Relaxed structures: amorphous La57Sr43 oxide

A learned potential made each cell by melting and quenching, and DFT then relaxed it at 0 K.

A cell of the glass, with its volume free (La24O54Sr18), relaxed in r2SCAN+rVV10:
96
Lattice="12.1659 0 0 0 12.1659 0 0 0 12.1659" pbc="T T T"
O 8.388 6.527 0.074
La 9.944 1.705 0.288
Sr 4.22 2.701 0.503
La 3.8 6.501 0.565
O 8.673 9.547 0.638
La 1.121 2.812 0.78
La 10.346 5.48 0.779
La 0.532 8.408 0.852
Sr 7.459 11.575 0.975
O 11.891 0.751 1.332
La 7.167 4.188 1.336
La 6.991 7.979 1.329
Sr 3.907 11.439 1.522
O 8.248 1.945 1.912
O 11.789 3.959 2.022
O 5.68 6.074 2.057
O 5.867 10.081 2.102
O 2.517 1.527 2.205
O 2.228 7.282 2.191
O 11.023 7.198 2.397
O 8.958 4.844 2.629
Sr 9.906 9.613 2.633
O 5.515 3.073 2.67
O 0.224 9.948 2.736
La 0.86 12.142 3.331
Sr 10.161 2.927 3.549
O 8.226 11.44 3.538
Sr 0.931 5.577 3.554
O 2.862 10.937 3.644
O 8.04 8.369 3.653
La 6.832 1.511 3.758
La 2.05 8.817 3.987
Sr 3.692 2.187 4.199
La 9.51 6.459 4.243
Sr 5.431 5.373 4.441
La 6.433 9.996 4.377
O 11.37 0.923 4.704
O 5.26 0.035 4.883
O 2.615 4.2 4.934
O 11.194 4.683 5.019
O 8.552 1.97 5.184
O 4.076 8.922 5.347
O 7.659 5.621 5.367
Sr 0.62 2.801 5.497
La 9.414 12.006 5.493
O 2.103 0.911 5.577
O 1.206 7.241 5.594
O 5.791 2.933 5.781
O 1.176 10.258 5.935
La 3.315 11.168 6.011
O 10.262 7.274 6.428
O 7.467 11.115 6.485
La 7.848 3.745 6.654
O 4.976 6.106 6.927
La 11.765 8.898 6.905
La 12.088 5.538 7.097
La 3.254 7.482 7.079
Sr 0.253 0.186 7.203
La 6.04 0.755 7.192
Sr 3.919 3.942 7.168
Sr 7.957 7.194 7.317
O 10.507 10.871 7.325
O 11.935 2.6 7.662
O 7.785 1.871 8.291
O 2.028 4.963 8.263
O 4.12 1.687 8.385
O 8.217 5.072 8.449
O 3.728 9.446 8.448
O 0.926 7.752 8.488
Sr 8.523 11.095 8.844
O 11.403 5.25 9.197
O 1.498 11.88 9.202
Sr 1.534 2.628 9.285
Sr 10.119 3.345 9.328
O 7.974 8.709 9.252
O 6.09 11.758 9.295
Sr 5.738 9.27 9.845
La 1.843 9.442 9.837
La 3.856 0.125 10.106
La 1.103 5.925 10.298
Sr 7.046 5.749 10.428
La 6.964 1.845 10.507
O 11.819 2.35 11.024
Sr 9.735 8.427 10.964
O 8.693 0.396 11.083
O 11.908 9.868 11.178
O 2.503 1.579 11.286
O 5.946 3.824 11.449
O 2.236 7.707 11.366
La 0.575 12.018 11.429
O 8.863 3.524 11.576
O 5.556 7.561 11.552
O 11.602 6.905 11.689
O 2.592 10.803 11.747
O 5.425 0.656 12.049
O 2.448 4.647 12.081

A cell of the glass, with its volume free (La24O54Sr18), relaxed in r2SCAN+rVV10:
96
Lattice="12.2218 0 0 0 12.2218 0 0 0 12.2218" pbc="T T T"
Sr 10.326 6.77 0.006
O 11.21 9.211 0.103
O 6.879 10.821 0.102
Sr 3.292 6.628 0.263
Sr 6.767 6.94 0.385
La 0.484 4.126 0.536
Sr 9.51 2.177 0.595
O 7.087 2.839 0.571
Sr 2.507 0.841 0.732
Sr 1.17 9.84 0.888
La 4.532 3.656 1.227
O 8.66 8.306 1.246
O 5.419 8.546 1.666
O 3.537 10.962 1.793
O 2.489 4.775 1.942
O 11.425 5.742 1.932
O 2.285 7.994 1.937
O 12.066 2.349 1.999
O 5.801 5.407 2.192
O 9.317 11.162 2.151
O 3.764 1.951 2.546
La 7.267 9.868 2.487
La 10.55 9.162 2.748
La 7.607 4.163 2.943
O 0.001 10.691 2.924
O 8.952 2.221 3.132
Sr 11.155 0.553 3.278
La 1.009 6.578 3.317
La 3.765 9.022 3.339
Sr 10.821 3.958 3.587
Sr 1.881 2.938 3.789
Sr 4.036 0.063 4.073
O 6.324 11.2 4.161
Sr 4.758 5.915 4.356
O 8.941 5.179 4.492
O 11.799 8.176 4.455
O 8.646 9.064 4.463
O 0.44 4.741 4.672
La 7.415 1.095 4.775
O 2.728 7.185 4.846
O 6.566 3.5 4.853
O 0.738 0.897 5.008
O 5.337 8.228 5.091
O 2.962 10.327 5.1
Sr 0.669 10.561 5.267
O 3.343 4.146 5.355
Sr 9.919 7.114 5.407
O 5.34 1.113 5.927
La 6.911 9.611 5.99
O 8.697 1.868 6.402
Sr 1.712 5.432 6.521
La 4.827 3.258 6.652
La 8.287 4.182 6.7
La 3.394 8.583 6.703
Sr 1.011 1.661 7.316
O 9.903 5.753 7.423
O 7.385 11.427 7.601
O 4.715 10.144 7.912
O 6.3 4.668 7.97
O 3.451 6.495 8.027
O 7.103 8.126 8.009
La 5.228 0.252 8.123
O 1.487 8.966 8.114
O 3.502 1.977 8.186
O 1.107 4.135 8.459
La 8.97 1.086 8.597
O 11.238 1.935 8.71
O 0.711 11.801 8.7
O 8.881 3.378 8.844
La 5.405 6.527 9.147
La 9.06 7.18 9.073
La 11.066 4.238 9.248
La 6.793 9.918 9.498
La 2.52 10.603 9.501
O 6.795 1.367 9.638
Sr 1.51 6.928 9.553
Sr 11.66 9.439 9.814
O 9.186 9.498 9.846
O 11.275 7.042 9.901
La 2.922 3.515 10.053
Sr 7.137 3.888 10.408
O 4.789 11.452 10.414
La 12.102 0.794 10.523
O 8.198 6.094 10.812
O 5.724 8.262 10.769
O 4.906 5.138 11.036
O 2.537 8.72 11.05
O 9.768 0.412 11.106
O 1.841 5.273 11.226
O 1.35 2.381 11.305
O 1.429 11.484 11.412
O 10.686 3.923 11.549
La 6.117 0.835 11.731
O 4.21 2.114 11.718
La 9.274 10.511 12.061
La 4.52 9.826 12.175
